Relaxed structures from a DFT study of these cases:
- Ga in place of one Rh atom 0.5 Å below the Si-terminated MnP-type RhSi(011) surface; axes b < a < c
- Ga in place of one Rh atom 0.8 Å below the Si-terminated MnP-type RhSi(011) surface; axes b < a < c
- Ga in place of one Rh atom 3.3 Å below the Si-terminated MnP-type RhSi(011) surface; axes b < a < c

They can include metastable forms, forms that only their symmetry keeps from distorting, and reference structures, such as a clean host or a free molecule. Many lattices were held, and may come from another functional. Learned potentials proposed many of the starting structures, and made any amorphous part.

A slab (1 Ga, 31 Rh and 32 Si atoms), relaxed in rev-vdW-DF2 with the first 20 atoms held:
64
Lattice="9.0261 0 0 -2.1576 8.7645 0 0 0 23.6" pbc="T T F"
Si 0.008 1.305 5.5
Si 6.682 4.062 5.5
Si 3.442 5.688 5.5
Si 1.09 8.444 5.5
Rh -0.078 3.615 6.226
Rh 4.418 3.594 6.226
Rh -1.174 7.976 6.226
Rh 3.356 7.998 6.226
Rh 2.271 1.739 6.491
Rh 6.801 1.761 6.491
Rh 1.209 6.143 6.491
Rh 5.705 6.121 6.491
Si 4.537 1.292 7.217
Si 2.185 4.05 7.217
Si -1.054 5.675 7.217
Si 5.619 8.432 7.217
Si 1.077 0.468 8.293
Si 7.751 3.225 8.293
Si 4.511 4.85 8.293
Si 2.159 7.607 8.293
Rh -0.096 7.122 9.047
Rh 4.454 7.15 9.044
Rh 5.499 2.738 9.058
Rh 1.02 2.763 9.071
Rh 3.353 0.876 9.285
Rh 7.897 0.923 9.284
Rh 2.304 5.299 9.279
Rh 6.781 5.265 9.272
Si 5.639 0.44 9.99
Si 3.267 3.188 10.009
Si 0.034 4.824 10.001
Si 6.702 7.575 10.004
Si -0.176 2.372 11.123
Si 5.61 4.001 11.108
Si 3.254 6.748 11.094
Si 0.012 8.381 11.109
Rh 6.578 1.908 11.825
Rh 0.98 6.274 11.802
Rh 5.521 6.3 11.834
Rh 2.078 1.927 11.85
Rh 4.443 0.031 12.016
Rh 8.957 0.067 12.05
Rh 7.868 4.432 12.057
Rh 3.365 4.456 12.056
Si 4.359 2.348 12.799
Si -1.241 6.734 12.791
Si 4.539 8.365 12.811
Si 1.122 4.007 12.851
Si 6.901 3.08 13.925
Si 4.383 5.763 13.918
Si 1.239 7.444 13.945
Si 0.955 1.372 13.988
Rh 3.346 1.065 14.48
Rh 7.718 0.914 14.629
Rh 2.217 5.252 14.721
Rh 6.669 5.344 14.653
Rh -1.055 7.866 14.833
Rh 3.42 7.896 14.832
Rh 0.042 3.494 14.878
Si 5.48 1.466 15.392
Si 2.348 3.002 15.351
Si -0.049 5.8 15.361
Si 5.686 7.413 15.356
Ga 4.917 3.923 15.968

A slab (1 Ga, 31 Rh and 32 Si atoms), relaxed in rev-vdW-DF2 with the first 20 atoms held:
64
Lattice="9.0261 0 0 -2.1576 8.7645 0 0 0 23.6" pbc="T T F"
Si 0.008 1.305 5.5
Si 6.682 4.062 5.5
Si 3.442 5.688 5.5
Si 1.09 8.444 5.5
Rh -0.078 3.615 6.226
Rh 4.418 3.594 6.226
Rh -1.174 7.976 6.226
Rh 3.356 7.998 6.226
Rh 2.271 1.739 6.491
Rh 6.801 1.761 6.491
Rh 1.209 6.143 6.491
Rh 5.705 6.121 6.491
Si 4.537 1.292 7.217
Si 2.185 4.05 7.217
Si -1.054 5.675 7.217
Si 5.619 8.432 7.217
Si 1.077 0.468 8.293
Si 7.751 3.225 8.293
Si 4.511 4.85 8.293
Si 2.159 7.607 8.293
Rh -0.086 7.117 9.046
Rh 4.442 7.157 9.034
Rh 5.502 2.734 9.063
Rh 1.011 2.765 9.058
Rh 3.354 0.876 9.287
Rh 7.891 0.921 9.28
Rh 2.301 5.292 9.285
Rh 6.789 5.26 9.261
Si 5.636 0.449 10.016
Si 3.267 3.19 10.024
Si 0.028 4.826 10.003
Si 6.722 7.586 9.993
Si -0.17 2.337 11.112
Si 5.621 3.971 11.111
Si 3.246 6.732 11.091
Si 0.022 8.349 11.109
Rh 5.525 6.304 11.716
Rh 2.112 1.896 11.846
Rh 0.994 6.268 11.848
Rh 6.604 1.898 11.892
Rh 4.466 0.017 12.061
Rh 8.996 0.037 12.077
Rh 7.866 4.432 12.067
Rh 3.367 4.456 12.116
Si 4.361 2.339 12.828
Si 1.091 3.929 12.762
Si 4.58 8.333 12.795
Si -1.268 6.686 12.871
Si 4.642 5.747 13.865
Si 1.192 7.489 13.925
Si 0.991 1.437 13.99
Si 6.94 3.111 14.031
Rh 7.766 0.892 14.62
Rh 3.342 0.995 14.608
Ga 2.355 5.308 14.748
Rh 6.824 5.352 14.781
Rh 3.453 7.788 14.816
Rh 4.5 3.549 14.855
Rh 0.219 3.647 14.932
Rh -1.007 7.904 14.879
Si 5.557 1.407 15.302
Si 5.732 7.403 15.396
Si 2.333 2.849 15.629
Si -0.129 5.879 15.692

A slab (1 Ga, 31 Rh and 32 Si atoms), relaxed in rev-vdW-DF2 with the first 20 atoms held:
64
Lattice="9.0261 0 0 -2.1576 8.7645 0 0 0 23.6" pbc="T T F"
Si 0.008 1.305 5.5
Si 6.682 4.062 5.5
Si 3.442 5.688 5.5
Si 1.09 8.444 5.5
Rh -0.078 3.615 6.226
Rh 4.418 3.594 6.226
Rh -1.174 7.976 6.226
Rh 3.356 7.998 6.226
Rh 2.271 1.739 6.491
Rh 6.801 1.761 6.491
Rh 1.209 6.143 6.491
Rh 5.705 6.121 6.491
Si 4.537 1.292 7.217
Si 2.185 4.05 7.217
Si -1.054 5.675 7.217
Si 5.619 8.432 7.217
Si 1.077 0.468 8.293
Si 7.751 3.225 8.293
Si 4.511 4.85 8.293
Si 2.159 7.607 8.293
Rh 1.015 2.767 9.041
Rh -0.085 7.107 9.024
Rh 4.437 7.164 9.039
Rh 5.502 2.746 9.051
Rh 3.358 0.874 9.295
Rh 7.92 0.913 9.299
Rh 2.303 5.296 9.291
Rh 6.785 5.257 9.295
Si 5.671 0.476 9.962
Si 3.265 3.174 10.046
Si 6.698 7.55 10.036
Si 0.049 4.816 10.059
Si 5.722 3.901 11.141
Si 3.423 6.592 11.092
Si -0.017 8.275 11.063
Si -0.059 2.298 11.153
Rh 6.618 1.738 11.937
Rh 1.154 6.322 11.937
Rh 2.261 1.788 11.956
Rh 5.633 6.207 11.973
Rh 0.03 0.007 12.096
Rh -1.029 4.349 12.134
Rh 3.432 4.397 12.091
Ga 4.368 0.04 12.191
Si 1.213 3.898 12.905
Si -1.105 6.677 12.917
Si 4.483 2.458 12.961
Si 4.755 8.239 12.964
Si 1.125 1.232 14.069
Si 6.988 2.965 14.086
Si 4.549 5.603 14.104
Si 1.348 7.286 14.2
Rh 3.507 0.882 14.581
Rh 7.899 0.765 14.73
Rh 2.304 5.146 14.742
Rh 6.902 5.272 14.703
Rh 3.592 7.733 14.949
Rh 0.184 3.336 14.956
Rh -0.881 7.766 14.995
Rh 4.73 3.388 15.074
Si 2.454 2.869 15.443
Si 5.707 1.279 15.459
Si 0.075 5.629 15.509
Si 5.874 7.265 15.472
